Relaxed surfaces of LaCaTh2N4 (P2/m)

Miller indices refer to the conventional cell with roughly a = 6.4 Å, b = 3.6 Å, c = 6.3 Å, beta = 109.3°. A slab's termination, or an adsorbate's site, needn't be the most stable one. Unless it was free, the lattice is the bulk crystal's, which may come from another functional.

A (10-1) slab with LaN2Th beyond the crystal's formula (Ca2La3N10Th5), relaxed in r2SCAN:
20
Lattice="3.6831 0 0 0 7.3104 0 0 0 26.1331" pbc="T T F"
Th 0 3.7 7.995
N 1.842 5.354 8.047
La 0 7.27 8.002
N 1.842 1.969 8.136
N 0 3.55 10.301
N 0 0.105 10.434
Th 1.842 1.83 10.519
Ca 1.842 5.468 10.514
N 1.842 1.652 13.047
La 0 3.613 13.067
N 1.842 5.574 13.086
Th 0 7.269 13.067
Ca 1.842 1.758 15.619
Th 1.842 5.397 15.614
N 0 7.122 15.699
N 0 3.677 15.832
N 1.842 5.257 17.997
N 1.842 1.873 18.086
Th 0 3.527 18.138
La 0 7.267 18.131

A (10-1) slab with CaN2Th beyond the crystal's formula (Ca3La2N10Th5), relaxed in r2SCAN:
20
Lattice="3.6831 0 0 0 7.3104 0 0 0 26.134" pbc="T T F"
Th 1.842 1.793 7.869
N 0 3.404 7.999
Ca 1.842 5.422 8.005
N 0 0.118 8.059
N 1.842 1.683 10.223
La 0 3.601 10.48
N 1.842 5.542 10.516
Th 0 7.261 10.455
N 0 7.149 12.97
Ca 1.842 1.765 13.067
Th 1.842 5.42 13.067
N 0 3.691 13.164
N 1.842 5.298 15.618
Th 0 3.579 15.679
La 0 7.239 15.654
N 1.842 1.846 15.911
N 0 0.126 18.135
N 0 3.412 18.075
Ca 1.842 5.418 18.129
Th 1.842 1.737 18.265

A (10-1) slab with Ca2 beyond the crystal's formula (Ca6La4N16Th8), relaxed in r2SCAN:
34
Lattice="3.6831 0 0 0 14.6209 0 0 0 26.134" pbc="T T F"
Ca 1.842 5.693 7.938
Th 1.842 9.131 7.918
N 0 10.733 8.032
Ca 1.842 12.538 7.999
N 0 7.477 8.071
N 1.842 9.01 10.263
La 0 3.502 10.498
N 1.842 5.549 10.504
Th 0 7.255 10.485
La 0 10.949 10.528
Th 0 0.04 10.558
N 1.842 12.903 10.55
N 1.842 1.638 10.669
Th 1.842 5.418 13.041
N 0 7.161 12.968
N 0 14.416 13.005
Ca 1.842 1.765 13.067
N 0 3.735 13.129
Ca 1.842 9.075 13.067
Th 1.842 12.732 13.093
N 0 10.99 13.166
N 1.842 1.892 15.465
La 0 0.028 15.636
Th 0 3.49 15.576
N 1.842 5.248 15.584
La 0 7.202 15.606
Th 0 10.896 15.649
N 1.842 12.601 15.63
N 1.842 9.14 15.871
Ca 1.842 5.613 18.135
N 0 7.418 18.102
N 0 10.673 18.063
Th 1.842 9.02 18.216
Ca 1.842 12.458 18.196
